Relaxed structures: I41md TaAs(001) on P42/nmc ZrO2(001)

1 cell of TaAs(001) on 1 of ZrO2(001), with [010] along [100]; the film is strained by +4.6% and +4.6% in the plane and −3.2% along its normal. The learned potential PET-MAD placed the film on the substrate, for up to three pairs of terminations. DFT then relaxed up to 6 Å on each side of the interface, with the rest of the substrate held and the rest of the film rigid, and the same atoms of each slab alone.

The interface (4 As, 14 O, 4 Ta and 7 Zr atoms), relaxed in r2SCAN+rVV10:
29
Lattice="3.5958 0 0 0 3.5958 0 0 0 43.2" pbc="T T F"
O 1.779 0.008 7.234
Zr 1.781 1.804 8.181
O 3.58 1.808 9.118
O 1.781 0.009 9.851
Zr 3.577 0.001 10.821
O 3.589 1.799 11.826
O 1.796 0 12.431
Zr 1.798 1.798 13.44
O 0 1.798 14.481
O 1.798 0 15
Zr 0 0 16.041
O 0 1.798 17.082
O 1.798 0 17.6
Zr 1.798 1.798 18.642
O 3.595 1.802 19.662
O 1.792 0.006 20.249
Zr 3.595 0.017 21.258
O 3.537 1.814 22.245
O 1.729 0.04 22.927
Zr 1.745 1.823 23.863
O 3.541 2.172 24.747
Ta 3.539 1.791 26.735
As 1.74 3.584 27.491
Ta 3.537 3.477 29.449
As 1.739 1.691 30.332
Ta 1.738 3.485 32.245
As 3.534 1.688 33.158
Ta 1.733 1.696 35.121
As 3.53 3.489 36.013

The strained slab of I41md TaAs(001) alone (4 As and 4 Ta atoms), relaxed in r2SCAN+rVV10:
8
Lattice="3.5958 0 0 0 3.5958 0 0 0 22.4" pbc="T T F"
As 0.059 0.07 6.564
Ta 1.911 1.879 7.541
Ta 3.403 0.035 9.277
As 1.626 1.839 10.155
Ta 1.676 0.037 12.033
As 3.472 1.836 12.946
Ta 1.671 1.844 14.909
As 3.468 0.041 15.801
